Relaxed structures from a DFT study of these cases:
- tetrakis(dimethylamido)hafnium adsorbed on a full inhibitor layer of (3-aminopropyl)triethoxysilane (bound by APTES + H* → SiC7H18NO2* + C2H6O; 1.4 per nm²) on amorphous SiO2 with 4.1 OH per nm²
- the reaction O-H* + Hf(NMe2)4 → O-Hf(NMe2)3* + HNMe2 (Hf(NMe2)4 = tetrakis(dimethylamido)hafnium) at a full inhibitor layer of (3-aminopropyl)triethoxysilane (bound by APTES + H* → SiC7H18NO2* + C2H6O; 1.4 per nm²) on amorphous SiO2 with 4.1 OH per nm²
- the reaction [C7H17NO2Si]H* + Hf(NMe2)4 → [C7H17NO2Si]Hf(NMe2)3* + HNMe2 (Hf(NMe2)4 = tetrakis(dimethylamido)hafnium) at a full inhibitor layer of (3-aminopropyl)triethoxysilane (bound by APTES + H* → SiC7H18NO2* + C2H6O; 1.4 per nm²) on amorphous SiO2 with 4.1 OH per nm²
- the reaction O-H* + Hf(NMe2)4 → O-Hf(NMe2)3* + HNMe2 (Hf(NMe2)4 = tetrakis(dimethylamido)hafnium) at a full inhibitor layer of (3-aminopropyl)triethoxysilane (bound by APTES + H* → SiC7H18NO2* + C2H6O; 1.4 per nm²), less one molecule per cell, on amorphous SiO2 with 4.1 OH per nm²
- the reaction [C7H17NO2Si]H* + Hf(NMe2)4 → [C7H17NO2Si]Hf(NMe2)3* + HNMe2 (Hf(NMe2)4 = tetrakis(dimethylamido)hafnium) at a full inhibitor layer of (3-aminopropyl)triethoxysilane (bound by APTES + H* → SiC7H18NO2* + C2H6O; 1.4 per nm²), less one molecule per cell, on amorphous SiO2 with 4.1 OH per nm²

They can include metastable forms and reference structures, such as a clean host or a free molecule. Learned potentials proposed many of the starting structures, and made any amorphous part.

A slab (C15H53HfN5O62Si30), relaxed in r2SCAN+rVV10 with the first 34 atoms held:
166
Lattice="12.0481 0 0 -0.1842 12.0409 0 0 0 30" pbc="T T F"
H 6.495 8.504 6
H 1.397 2.37 6.221
H 5.891 4.253 6.189
H 11.44 11.547 6.236
O 0.269 11.591 6.618
O 0.771 2.226 6.933
O 8.161 3.645 7.092
H 10.633 4.226 7.212
Si 6.606 3.958 7.436
Si 6.571 8.685 7.449
Si 0.771 0.764 7.654
O 7.192 10.182 7.744
H 2.94 4.14 7.884
Si 9.444 3.98 8.027
O 5.941 2.668 8.148
O 7.549 7.546 8.092
O 5.076 8.57 8.086
O 2.237 0.405 8.21
O 6.488 5.182 8.481
O 9.145 0.083 8.704
O 11.695 0.874 8.784
O 9.067 5.368 8.81
O 3.884 10.753 8.875
O 9.703 2.679 8.951
Si 7.654 6.183 8.968
Si 7.948 10.878 9.001
Si 3.326 0.06 9.346
Si 10.2 1.178 9.301
Si 4.285 9.267 9.312
O 8.806 9.659 9.647
O 2.968 8.441 9.835
O 6.863 11.426 10.101
O 5.329 9.28 10.562
O 2.308 11.819 10.685
Si 3.012 4.294 9.33
O 3.002 5.888 9.476
O 4.474 1.164 9.663
Si 5.369 2.516 9.677
O 4.381 3.746 9.989
O 1.798 3.585 10.139
O 7.284 6.466 10.511
Si 2.845 7.026 10.578
O 6.513 2.635 10.848
O 10.314 1.068 10.898
Si 9.192 9.47 11.218
O 1.399 6.82 11.282
O 11.703 3.244 11.509
O 10.68 9.979 11.489
Si 1.265 3.308 11.645
O 4.125 7.034 11.589
O 8.989 7.957 11.728
Si 7.095 11.476 11.709
O 9.038 3.162 11.844
Si 10.451 2.311 11.928
Si 7.638 7.09 11.95
Si 4.958 8.406 11.917
O 7.94 0.851 12.046
Si 1.986 0.289 12.128
Si 7.591 2.414 12.051
O 8.163 10.347 12.101
O 1.941 1.928 12.214
O 0.306 11.805 12.308
O 6.389 7.97 12.526
O 1.628 4.584 12.615
Si 1.128 6.137 12.73
O 5.846 11.318 12.727
Si 11.43 10.581 12.791
O 3.96 9.263 12.854
O 7.924 5.933 13.023
O 11.65 6.207 13.287
O 0.302 9.338 13.284
O 2.717 11.627 13.278
O 10.733 1.805 13.407
O 7.167 2.736 13.592
H 9.212 3.852 13.8
O 1.923 7.142 13.753
O 10.402 11.196 13.875
Si 3.344 10.283 13.951
H 5.114 4.342 14.417
Si 1.143 8.463 14.352
Si 5.948 11.289 14.381
H 2.597 3.122 14.453
Si 8.487 5.795 14.532
Si 10.431 0.672 14.565
O 9.273 4.365 14.617
H 8.008 10.44 14.615
O 8.813 0.859 14.793
Si 11.217 6.557 14.845
Si 7.491 1.776 14.922
O 9.633 6.91 14.854
O 2.28 9.479 14.893
O 7.1 10.286 14.899
O 4.539 10.723 14.931
O 6.235 0.747 14.952
H 3.974 5.521 15.025
C 4.67 4.731 15.339
O 0.055 7.825 15.38
C 2.514 3.398 15.507
H 1.935 4.323 15.556
H 10.973 4.547 15.583
O 7.3 5.956 15.593
O 11.376 0.877 15.782
H 0.843 2.19 15.821
O 11.559 5.289 15.805
H 5.814 8.32 15.822
H 2.24 1.471 16.078
H 4.47 2.688 16.051
C 3.899 3.624 16.087
N 1.761 2.354 16.251
O 7.616 2.576 16.294
Si 5.944 5.549 16.409
H 4.131 8.219 16.386
H 6.973 3.183 16.716
C 5.179 8.15 16.697
H 3.084 11.502 16.903
H 3.794 3.87 17.147
H 11.537 1.383 17.208
O 5.407 6.837 17.226
H 5.275 10.171 17.41
O 6.349 4.464 17.583
H 1.089 5.121 17.552
H 1.49 11.764 17.618
H 11.343 3.766 17.711
H 2.695 5.839 17.75
H 5.214 0.769 17.799
H 9.848 2.824 17.837
C 5.486 9.165 17.772
C 2.566 11.716 17.85
H 8.321 4.866 18.07
H 6.539 9.112 18.053
N 11.628 1.73 18.217
C 10.841 2.976 18.275
C 1.864 5.35 18.284
N 3.213 0.905 18.458
H 2.711 10.843 18.504
C 7.35 4.779 18.571
H 9.981 0.482 18.661
C 4.631 0.919 18.72
Hf 1.732 2.243 18.7
H 4.877 8.974 18.657
C 10.991 0.683 19.032
N 2.308 4.165 18.986
H 7.106 5.747 19.017
H 1.453 6.095 18.983
H 11.387 11.803 18.966
H 4.927 1.882 19.141
H 7.591 2.72 19.149
H 10.731 3.305 19.312
H 4.925 0.129 19.427
H 4.219 4.921 19.493
C 7.375 3.686 19.611
C 3.327 4.487 19.969
H 10.946 0.992 20.077
H 6.414 3.621 20.123
H 8.147 3.895 20.353
H 3.627 3.592 20.521
N 1.388 1.861 20.698
H 2.956 5.22 20.701
H 2.001 11.962 20.742
H 0.574 3.758 21.083
C 1.635 0.612 21.384
C 0.709 2.791 21.574
H 0.701 0.116 21.697
H 11.763 2.426 21.889
H 2.228 0.768 22.299
H 1.283 2.964 22.498

A slab (C15H53HfN5O62Si30), relaxed in r2SCAN+rVV10 with the first 34 atoms held:
166
Lattice="12.0481 0 0 -0.1842 12.0409 0 0 0 30" pbc="T T F"
H 6.495 8.504 6
H 1.397 2.37 6.221
H 5.891 4.253 6.189
H 11.44 11.547 6.236
O 0.269 11.591 6.618
O 0.771 2.226 6.933
O 8.161 3.645 7.092
H 10.633 4.226 7.212
Si 6.606 3.958 7.436
Si 6.571 8.685 7.449
Si 0.771 0.764 7.654
O 7.192 10.182 7.744
H 2.94 4.14 7.884
Si 9.444 3.98 8.027
O 5.941 2.668 8.148
O 7.549 7.546 8.092
O 5.076 8.57 8.086
O 2.237 0.405 8.21
O 6.488 5.182 8.481
O 9.145 0.083 8.704
O 11.695 0.874 8.784
O 9.067 5.368 8.81
O 3.884 10.753 8.875
O 9.703 2.679 8.951
Si 7.654 6.183 8.968
Si 7.948 10.878 9.001
Si 3.326 0.06 9.346
Si 10.2 1.178 9.301
Si 4.285 9.267 9.312
O 8.806 9.659 9.647
O 2.968 8.441 9.835
O 6.863 11.426 10.101
O 5.329 9.28 10.562
O 2.308 11.819 10.685
Si 3.008 4.285 9.325
O 2.991 5.879 9.463
O 4.469 1.164 9.659
Si 5.362 2.515 9.666
O 4.376 3.744 9.991
O 1.794 3.555 10.119
O 7.312 6.442 10.522
Si 2.841 7.021 10.562
O 6.526 2.625 10.798
O 10.326 1.086 10.905
O 1.379 6.818 11.24
Si 9.178 9.483 11.227
O 11.703 3.258 11.518
O 10.644 10.033 11.55
Si 1.267 3.297 11.629
O 4.124 7.017 11.569
O 8.995 7.969 11.732
Si 7.078 11.496 11.704
O 9.024 3.169 11.797
Si 10.432 2.346 11.93
Si 4.968 8.382 11.909
Si 7.584 2.438 12.016
Si 7.668 7.064 11.963
Si 1.994 0.275 12.139
O 7.931 0.863 12.063
O 8.134 10.352 12.11
O 1.932 1.919 12.223
O 0.316 11.795 12.374
O 6.397 7.934 12.513
O 1.653 4.59 12.571
Si 1.13 6.138 12.692
O 5.81 11.328 12.692
O 3.971 9.237 12.846
Si 11.388 10.617 12.863
O 8.011 5.935 13.055
O 11.672 6.16 13.294
O 2.739 11.6 13.267
O 10.737 1.844 13.42
O 0.188 9.346 13.406
O 7.049 2.782 13.506
O 1.92 7.169 13.685
Si 3.356 10.25 13.947
O 10.363 11.286 13.942
H 2.785 3.631 14.244
H 7.95 10.326 14.31
Si 5.923 11.287 14.343
H 4.578 5.448 14.408
Si 1.131 8.444 14.366
Si 10.307 0.766 14.569
Si 8.399 5.966 14.632
O 8.722 1.042 14.816
O 7.131 10.327 14.818
O 6.168 0.745 14.912
Si 7.327 1.868 14.851
Si 11.25 6.484 14.86
O 9.695 6.926 14.869
O 2.278 9.457 14.875
O 4.55 10.68 14.93
H 0.849 2.622 15.053
O 8.843 4.472 15.126
C 2.696 3.519 15.32
H 5.218 4.066 15.264
H 9.779 4.449 15.414
C 4.692 5.017 15.41
O 0.124 7.721 15.421
O 7.143 6.517 15.455
H 3.27 2.625 15.598
N 1.262 3.346 15.639
H 0.191 4.514 15.649
O 11.411 5.144 15.751
H 2.655 5.612 15.837
O 11.151 1.036 15.882
C 3.299 4.742 15.995
H 1.611 0.678 16.085
O 7.124 2.73 16.201
H 7.621 3.563 16.192
Si 5.855 6.092 16.367
H 8.944 9.267 16.488
H 2.411 11.302 16.462
H 1.187 2.969 16.579
O 5.059 7.426 16.835
H 6.31 9.065 16.805
C 1.995 0.064 16.901
H 7.453 11.27 16.986
H 10.838 2.939 17.078
H 3.337 4.581 17.079
H 10.568 9.259 17.187
C 9.532 9.554 17.369
H 3.979 9.765 17.37
H 2.691 0.673 17.506
C 5.704 8.507 17.524
O 6.561 5.305 17.626
N 9.449 10.975 17.63
N 0.722 11.57 17.693
Hf 11.09 0.303 17.87
H 8.667 2.638 17.929
C 8.093 11.427 17.861
H 5.284 3.722 18.011
H 1.531 9.641 17.965
H 8.251 0.461 18.088
N 10.772 2.646 18.052
C 4.648 9.388 18.143
H 9.152 8.965 18.22
H 6.375 8.103 18.293
H 0.767 2.906 18.563
C 9.45 3.054 18.561
H 9.345 4.144 18.57
H 11.842 4.398 18.61
C 5.873 4.471 18.554
H 5.111 10.241 18.644
C 1.173 10.494 18.556
H 7.631 10.907 18.716
C 11.836 3.323 18.812
H 4.058 8.833 18.874
H 4.227 5.815 18.97
H 6.641 3.924 19.108
H 0.358 10.151 19.198
H 2.003 10.811 19.207
C 5.007 5.27 19.507
H 9.34 2.671 19.576
H 11.67 3.147 19.872
N 11.141 0.335 19.967
H 1.102 0.945 20.096
H 5.611 5.998 20.051
H 4.53 4.606 20.231
H 8.999 11.681 20.299
C 0.26 0.685 20.743
C 9.882 11.994 20.856
H 0.083 1.534 21.427
H 0.401 11.885 21.378
H 9.765 0.775 21.53
H 10.178 11.155 21.508

A slab (C15H53HfN5O62Si30), relaxed in r2SCAN+rVV10 with the first 34 atoms held:
166
Lattice="12.0481 0 0 -0.1842 12.0409 0 0 0 30" pbc="T T F"
H 6.495 8.504 6
H 1.397 2.37 6.221
H 5.891 4.253 6.189
H 11.44 11.547 6.236
O 0.269 11.591 6.618
O 0.771 2.226 6.933
O 8.161 3.645 7.092
H 10.633 4.226 7.212
Si 6.606 3.958 7.436
Si 6.571 8.685 7.449
Si 0.771 0.764 7.654
O 7.192 10.182 7.744
H 2.94 4.14 7.884
Si 9.444 3.98 8.027
O 5.941 2.668 8.148
O 7.549 7.546 8.092
O 5.076 8.57 8.086
O 2.237 0.405 8.21
O 6.488 5.182 8.481
O 9.145 0.083 8.704
O 11.695 0.874 8.784
O 9.067 5.368 8.81
O 3.884 10.753 8.875
O 9.703 2.679 8.951
Si 7.654 6.183 8.968
Si 7.948 10.878 9.001
Si 3.326 0.06 9.346
Si 10.2 1.178 9.301
Si 4.285 9.267 9.312
O 8.806 9.659 9.647
O 2.968 8.441 9.835
O 6.863 11.426 10.101
O 5.329 9.28 10.562
O 2.308 11.819 10.685
Si 3.018 4.291 9.328
O 3.03 5.888 9.452
O 4.474 1.16 9.661
Si 5.371 2.51 9.671
O 4.38 3.736 9.994
O 1.796 3.601 10.146
O 7.299 6.454 10.515
Si 2.855 7.017 10.56
O 6.534 2.616 10.81
O 10.328 1.082 10.906
O 1.397 6.795 11.235
Si 9.174 9.474 11.221
O 11.71 3.245 11.538
O 10.645 10.032 11.501
O 4.128 7.023 11.579
Si 1.272 3.311 11.651
O 8.996 7.962 11.732
Si 7.08 11.492 11.705
O 9.037 3.153 11.822
Si 4.971 8.388 11.911
Si 10.444 2.327 11.951
Si 7.593 2.428 12.034
Si 7.66 7.063 11.958
Si 1.992 0.295 12.129
O 7.94 0.851 12.07
O 8.131 10.34 12.111
O 1.958 1.934 12.218
O 0.302 11.835 12.334
O 6.402 7.949 12.516
O 1.635 4.589 12.623
Si 1.12 6.141 12.693
O 5.813 11.326 12.699
O 3.97 9.246 12.847
Si 11.399 10.629 12.798
O 7.981 5.915 13.031
O 11.649 6.226 13.254
O 0.256 9.38 13.3
O 2.719 11.613 13.268
O 10.762 1.811 13.439
O 7.066 2.762 13.528
O 1.918 7.17 13.688
Si 3.355 10.269 13.935
O 10.371 11.243 13.902
H 7.858 10.182 14.203
Si 1.131 8.466 14.308
H 4.465 5.351 14.37
Si 5.928 11.288 14.351
H 2.478 3.483 14.541
Si 10.329 0.715 14.57
Si 8.367 5.959 14.61
O 8.76 1.036 14.837
Si 11.198 6.561 14.814
O 9.632 6.978 14.811
O 7.123 10.308 14.814
O 6.202 0.734 14.934
Si 7.363 1.861 14.883
O 2.264 9.481 14.861
O 4.535 10.707 14.931
O 8.852 4.487 15.103
H 5.049 3.992 15.304
O 0.057 7.83 15.35
C 4.578 4.979 15.395
O 7.085 6.474 15.421
H 9.768 4.502 15.455
C 2.513 3.54 15.628
O 11.368 5.268 15.737
H 0.652 2.625 15.801
H 0.131 4.605 15.832
H 2.568 5.69 15.773
O 11.214 0.835 15.884
H 3.115 2.69 15.976
C 3.192 4.836 16.05
N 1.126 3.467 16.128
H 0.438 10.747 16.115
O 7.14 2.709 16.231
H 1.74 0.705 16.272
H 7.658 3.524 16.288
Si 5.793 6.032 16.32
H 8.643 9.521 16.456
H 2.72 11.449 16.619
H 10.431 2.97 16.715
O 5.012 7.365 16.828
H 6.333 8.951 16.879
H 10.337 9.603 16.919
C 1.813 11.948 16.967
H 1.121 3.404 17.143
H 3.261 4.859 17.143
N 0.673 11.017 17.068
H 1.846 9.26 17.315
C 9.313 9.75 17.291
H 4.069 9.776 17.408
H 7.061 11.234 17.36
O 6.474 5.219 17.573
C 5.689 8.393 17.565
C 10.308 3.203 17.771
C 1.048 9.805 17.821
N 9.123 11.104 17.781
Hf 10.986 0.146 17.877
H 9.298 3.615 17.919
H 5.155 3.657 17.899
H 0.184 9.153 17.934
H 2.198 0.332 17.952
H 11.007 4.012 18.032
H 9.147 8.996 18.078
C 4.659 9.301 18.19
C 7.767 11.381 18.189
H 6.324 7.936 18.334
H 7.864 0.373 18.528
C 5.709 4.412 18.47
N 10.524 2.019 18.576
H 3.991 8.734 18.841
H 1.386 10.105 18.811
H 5.143 10.081 18.78
H 7.301 3.047 18.91
H 4.986 5.044 19.001
H 7.454 10.718 19.011
C 6.637 3.727 19.444
N 11.532 11.595 19.729
H 1.069 1.118 19.826
C 10.365 2.369 19.979
H 7.24 4.459 19.982
H 10.217 9.994 20.055
H 9.378 2.817 20.158
H 6.062 3.147 20.169
H 11.112 3.115 20.296
C 0.779 0.213 20.372
C 11.069 10.485 20.53
H 1.489 11.61 20.46
H 10.462 1.489 20.611
H 11.854 9.725 20.687
H 0.526 0.53 21.397
H 10.75 10.815 21.532

A slab (C7H29NO62Si30), relaxed in r2SCAN+rVV10 with the first 34 atoms held:
129
Lattice="12.0481 0 0 -0.1842 12.0409 0 0 0 27.5" pbc="T T F"
H 6.495 8.504 6
H 1.397 2.37 6.221
H 5.891 4.253 6.189
H 11.44 11.547 6.235
O 0.269 11.591 6.618
O 0.771 2.226 6.933
O 8.161 3.645 7.092
H 10.633 4.226 7.212
Si 6.606 3.958 7.436
Si 6.571 8.685 7.449
Si 0.771 0.764 7.654
O 7.192 10.182 7.743
H 2.94 4.14 7.884
Si 9.444 3.98 8.027
O 5.941 2.668 8.148
O 7.549 7.546 8.092
O 5.076 8.57 8.086
O 2.237 0.405 8.21
O 6.488 5.182 8.481
O 9.145 0.083 8.704
O 11.695 0.874 8.784
O 9.067 5.368 8.81
O 3.884 10.753 8.875
O 9.703 2.679 8.951
Si 7.654 6.183 8.968
Si 7.948 10.878 9
Si 3.326 0.06 9.347
Si 10.2 1.178 9.301
Si 4.285 9.267 9.312
O 8.806 9.659 9.647
O 2.968 8.441 9.835
O 6.863 11.426 10.101
O 5.329 9.28 10.562
O 2.308 11.819 10.685
Si 3.018 4.295 9.327
O 3.019 5.889 9.462
O 4.471 1.163 9.659
Si 5.366 2.512 9.668
O 4.384 3.744 9.991
O 1.804 3.588 10.141
O 7.301 6.45 10.516
Si 2.852 7.022 10.57
O 6.527 2.613 10.808
O 10.337 1.097 10.905
Si 9.181 9.47 11.218
O 1.397 6.8 11.255
O 11.715 3.281 11.522
O 10.657 10.018 11.502
Si 1.281 3.316 11.649
O 4.13 7.028 11.582
O 8.999 7.959 11.727
Si 7.089 11.492 11.707
O 9.026 3.175 11.789
Si 10.441 2.371 11.911
Si 4.972 8.393 11.918
Si 7.592 2.433 12.022
Si 7.665 7.059 11.958
Si 1.997 0.286 12.135
O 7.951 0.857 12.064
O 8.145 10.343 12.109
O 1.938 1.926 12.217
O 0.311 11.809 12.352
O 6.408 7.949 12.514
O 1.663 4.588 12.618
Si 1.139 6.14 12.716
O 5.835 11.322 12.712
Si 11.406 10.603 12.807
O 3.981 9.25 12.862
O 8.002 5.914 13.029
O 11.675 6.178 13.299
O 2.734 11.611 13.264
O 10.744 1.851 13.404
O 0.217 9.351 13.357
O 7.078 2.772 13.52
O 1.929 7.179 13.702
O 10.347 11.255 13.875
Si 3.356 10.269 13.956
H 7.817 10.097 14.214
H 4.475 5.314 14.373
Si 1.133 8.459 14.359
Si 5.935 11.293 14.368
Si 10.285 0.729 14.463
H 2.456 3.513 14.576
Si 8.375 5.974 14.613
O 8.755 1.044 14.841
O 9.657 6.964 14.82
O 6.198 0.749 14.934
Si 7.349 1.878 14.881
Si 11.216 6.523 14.855
O 2.263 9.489 14.879
O 7.153 10.356 14.861
O 4.542 10.715 14.939
O 8.834 4.5 15.136
H 5.092 3.991 15.34
C 4.608 4.973 15.406
O 7.083 6.523 15.385
O 0.09 7.773 15.397
H 9.752 4.506 15.489
O 11.267 0.949 15.749
C 2.532 3.551 15.662
O 11.341 5.219 15.782
H 2.615 5.698 15.838
H 0.707 2.613 15.94
H 0.122 4.582 15.895
H 3.131 2.687 15.976
C 3.235 4.832 16.085
O 7.158 2.731 16.228
N 1.162 3.482 16.213
H 7.671 3.554 16.248
Si 5.795 6.088 16.293
H 11.223 0.295 16.45
O 4.955 7.404 16.736
H 6.109 9.111 16.812
H 1.207 3.466 17.228
H 3.33 4.835 17.177
H 3.724 9.665 17.317
C 5.511 8.493 17.486
O 6.508 5.346 17.569
H 5.344 3.698 18.013
C 4.384 9.289 18.098
H 6.175 8.098 18.264
C 5.826 4.538 18.525
H 4.782 10.139 18.654
H 3.8 8.669 18.78
H 7.582 3.416 19.025
H 5.049 5.133 19.023
C 6.828 4.022 19.53
H 7.325 4.851 20.035
H 6.332 3.403 20.279

A slab (C15H53HfN5O62Si30), relaxed in r2SCAN+rVV10 with the first 34 atoms held:
166
Lattice="12.0481 0 0 -0.1842 12.0409 0 0 0 30" pbc="T T F"
H 6.495 8.504 6
H 1.397 2.37 6.221
H 5.891 4.253 6.189
H 11.44 11.547 6.236
O 0.269 11.591 6.618
O 0.771 2.226 6.933
O 8.161 3.645 7.092
H 10.633 4.226 7.212
Si 6.606 3.958 7.436
Si 6.571 8.685 7.449
Si 0.771 0.764 7.654
O 7.192 10.182 7.744
H 2.94 4.14 7.884
Si 9.444 3.98 8.027
O 5.941 2.668 8.148
O 7.549 7.546 8.092
O 5.076 8.57 8.086
O 2.237 0.405 8.21
O 6.488 5.182 8.481
O 9.145 0.083 8.704
O 11.695 0.874 8.784
O 9.067 5.368 8.81
O 3.884 10.753 8.875
O 9.703 2.679 8.951
Si 7.654 6.183 8.968
Si 7.948 10.878 9.001
Si 3.326 0.06 9.346
Si 10.2 1.178 9.301
Si 4.285 9.267 9.312
O 8.806 9.659 9.647
O 2.968 8.441 9.835
O 6.863 11.426 10.101
O 5.329 9.28 10.562
O 2.308 11.819 10.685
Si 3.009 4.285 9.324
O 2.994 5.879 9.461
O 4.469 1.164 9.659
Si 5.361 2.515 9.665
O 4.375 3.743 9.991
O 1.794 3.555 10.117
O 7.313 6.442 10.522
Si 2.842 7.02 10.561
O 6.526 2.624 10.797
O 10.324 1.085 10.905
O 1.378 6.817 11.234
Si 9.177 9.485 11.228
O 11.701 3.258 11.513
Si 1.264 3.297 11.625
O 4.123 7.017 11.57
O 10.641 10.038 11.555
O 8.996 7.97 11.732
Si 7.077 11.495 11.704
O 9.021 3.17 11.795
Si 10.43 2.348 11.927
Si 4.968 8.382 11.908
Si 7.582 2.438 12.016
Si 7.668 7.065 11.963
Si 1.993 0.275 12.139
O 7.928 0.862 12.066
O 8.133 10.352 12.111
O 1.929 1.919 12.222
O 0.315 11.797 12.376
O 6.397 7.934 12.513
O 1.648 4.59 12.568
Si 1.127 6.139 12.686
O 5.809 11.324 12.693
O 3.97 9.236 12.845
Si 11.383 10.623 12.87
O 8.012 5.936 13.055
O 11.668 6.162 13.286
O 2.738 11.6 13.267
O 10.736 1.85 13.419
O 0.179 9.351 13.415
O 7.043 2.786 13.503
O 1.916 7.17 13.678
Si 3.356 10.249 13.947
O 10.362 11.297 13.949
H 2.808 3.645 14.223
H 7.95 10.325 14.316
Si 5.923 11.285 14.344
H 4.564 5.483 14.413
Si 1.128 8.442 14.366
Si 10.306 0.78 14.574
Si 8.398 5.96 14.632
O 8.721 1.059 14.824
O 7.132 10.33 14.825
O 6.166 0.746 14.905
Si 7.319 1.875 14.85
Si 11.253 6.477 14.856
O 9.697 6.915 14.875
O 2.278 9.453 14.872
O 4.549 10.679 14.93
H 0.868 2.635 14.965
O 8.837 4.462 15.119
H 5.216 4.087 15.235
C 2.709 3.517 15.297
H 9.774 4.431 15.398
C 4.687 5.032 15.406
O 0.125 7.713 15.42
O 7.144 6.512 15.457
H 3.287 2.624 15.567
N 1.272 3.326 15.595
H 0.201 4.502 15.631
O 11.422 5.13 15.738
H 2.645 5.601 15.847
O 11.153 1.059 15.883
H 1.606 0.636 16.038
C 3.298 4.735 15.991
O 7.093 2.731 16.199
H 7.582 3.568 16.211
Si 5.855 6.091 16.371
H 1.188 2.892 16.509
H 2.368 11.255 16.482
H 9.068 9.336 16.558
O 5.069 7.427 16.848
H 6.329 9.059 16.821
C 2.004 0.071 16.883
H 10.916 3.044 17.024
H 7.478 11.237 17.02
H 3.34 4.559 17.072
H 10.675 9.397 17.294
H 2.746 0.696 17.41
H 3.995 9.77 17.374
C 5.716 8.507 17.538
C 9.624 9.652 17.451
O 6.561 5.29 17.621
N 9.475 11.071 17.699
H 8.736 2.615 17.824
N 0.75 11.68 17.76
Hf 11.116 0.415 17.898
C 8.094 11.454 17.9
N 10.835 2.765 18.001
H 5.283 3.708 18.003
H 8.187 0.488 18.102
C 4.662 9.395 18.15
H 1.532 9.759 18.15
H 6.381 8.101 18.311
H 9.249 9.053 18.297
H 9.297 4.192 18.403
C 9.474 3.112 18.453
H 0.793 3.184 18.546
C 5.87 4.454 18.548
H 11.755 4.593 18.572
H 5.126 10.248 18.648
C 1.213 10.663 18.687
C 11.83 3.522 18.779
H 7.648 10.926 18.76
H 4.068 8.845 18.883
H 4.227 5.801 18.964
H 6.638 3.907 19.102
H 2.073 11.011 19.279
H 0.417 10.388 19.383
H 9.358 2.772 19.483
C 5.004 5.252 19.501
H 11.656 3.337 19.837
N 11.142 0.526 19.992
H 1.095 1.166 20.122
H 5.607 5.975 20.052
H 4.522 4.586 20.22
H 8.994 11.89 20.326
C 0.248 0.919 20.768
C 10.056 0.182 20.882
H 0.575 0.108 21.439
H 0.051 1.791 21.417
H 9.749 1.032 21.517
H 10.154 11.409 21.571

A slab (C13H46HfN4O62Si30), relaxed in r2SCAN+rVV10 with the first 34 atoms held:
156
Lattice="12.0481 0 0 -0.1842 12.0409 0 0 0 30" pbc="T T F"
H 6.495 8.504 6
H 1.397 2.37 6.221
H 5.891 4.253 6.189
H 11.44 11.547 6.235
O 0.269 11.591 6.618
O 0.771 2.226 6.933
O 8.161 3.645 7.092
H 10.633 4.226 7.212
Si 6.606 3.958 7.436
Si 6.571 8.685 7.449
Si 0.771 0.764 7.654
O 7.192 10.182 7.744
H 2.94 4.14 7.884
Si 9.444 3.98 8.027
O 5.941 2.668 8.148
O 7.549 7.546 8.092
O 5.076 8.57 8.086
O 2.237 0.405 8.21
O 6.488 5.182 8.481
O 9.145 0.083 8.704
O 11.695 0.874 8.784
O 9.067 5.368 8.81
O 3.884 10.753 8.875
O 9.703 2.679 8.951
Si 7.654 6.183 8.968
Si 7.948 10.878 9.001
Si 3.326 0.06 9.346
Si 10.2 1.178 9.301
Si 4.285 9.267 9.312
O 8.806 9.659 9.647
O 2.968 8.441 9.835
O 6.863 11.426 10.101
O 5.329 9.28 10.562
O 2.308 11.819 10.685
Si 3.017 4.295 9.329
O 3.009 5.889 9.469
O 4.469 1.165 9.659
Si 5.366 2.513 9.67
O 4.385 3.747 9.989
O 1.806 3.586 10.143
O 7.303 6.447 10.518
Si 2.847 7.024 10.575
O 6.523 2.611 10.815
O 10.334 1.093 10.902
Si 9.183 9.469 11.217
O 1.396 6.808 11.269
O 11.71 3.281 11.512
O 10.664 10.005 11.493
Si 1.275 3.315 11.649
O 4.126 7.031 11.586
O 8.998 7.959 11.73
Si 7.091 11.495 11.705
O 9.025 3.175 11.781
Si 10.439 2.366 11.91
Si 4.973 8.394 11.918
Si 7.595 2.433 12.026
Si 7.666 7.058 11.961
Si 1.995 0.287 12.134
O 7.953 0.857 12.066
O 8.145 10.342 12.106
O 1.935 1.927 12.22
O 0.312 11.806 12.342
O 6.407 7.946 12.516
O 1.654 4.588 12.622
Si 1.136 6.141 12.728
O 5.831 11.331 12.707
Si 11.404 10.602 12.799
O 3.984 9.253 12.865
O 8.004 5.918 13.038
O 11.673 6.182 13.317
O 0.227 9.355 13.35
O 2.733 11.614 13.267
O 10.745 1.847 13.393
O 7.092 2.768 13.529
O 1.926 7.175 13.721
O 10.336 11.25 13.847
Si 3.358 10.274 13.956
H 7.841 10.146 14.182
Si 1.134 8.468 14.361
Si 5.939 11.294 14.36
Si 10.33 0.723 14.483
H 4.477 5.321 14.502
H 2.488 3.591 14.586
Si 8.386 5.956 14.619
O 9.654 6.965 14.84
O 7.148 10.33 14.826
O 6.227 0.742 14.943
O 8.788 1.048 14.857
Si 7.383 1.87 14.885
Si 11.218 6.534 14.872
O 2.27 9.491 14.884
O 4.545 10.722 14.939
O 8.868 4.481 15.118
H 5.091 3.976 15.437
O 7.093 6.47 15.413
O 0.083 7.796 15.405
H 9.783 4.495 15.478
C 4.612 4.959 15.529
O 11.301 0.86 15.745
C 2.526 3.557 15.674
H 0.677 2.629 15.788
O 11.355 5.242 15.814
H 3.109 2.668 15.947
H 0.129 4.587 15.902
H 2.626 5.688 16.001
O 7.183 2.719 16.238
N 1.135 3.459 16.165
C 3.235 4.8 16.196
H 7.687 3.547 16.259
Si 5.848 6.047 16.385
H 8.902 9.69 16.418
H 10.643 9.739 16.718
H 6.361 9.01 16.787
H 2.54 11.524 16.82
O 5.079 7.394 16.872
H 1.124 3.339 17.175
C 9.658 9.816 17.201
H 1.914 0.968 17.335
H 3.324 4.727 17.286
H 4.069 9.759 17.429
C 5.77 8.466 17.53
Hf 11.314 0.206 17.638
O 6.61 5.281 17.619
H 1.601 9.321 17.644
H 7.424 11.245 17.641
C 1.989 11.988 17.648
H 9.43 2.225 17.693
H 9.58 8.964 17.892
N 9.51 11.091 17.892
H 10.362 3.697 18.006
N 0.792 11.244 18
H 5.309 3.731 18.059
C 4.754 9.37 18.181
H 6.46 8.053 18.277
C 10.079 2.721 18.428
C 1.08 9.891 18.424
C 8.185 11.281 18.433
H 2.864 0.038 18.5
C 5.972 4.436 18.574
N 11.242 1.902 18.734
H 0.156 9.365 18.67
H 5.25 10.214 18.667
H 8.295 0.208 18.933
H 4.177 8.827 18.932
H 6.761 3.841 19.039
H 4.436 5.842 19.16
H 7.936 10.501 19.167
H 9.464 2.907 19.32
H 1.722 9.883 19.317
H 0.413 3.513 19.368
C 5.221 5.237 19.618
C 0.072 2.518 19.699
H 0.951 1.893 19.869
H 5.9 5.908 20.146
H 4.759 4.569 20.349
H 11.621 2.668 20.667
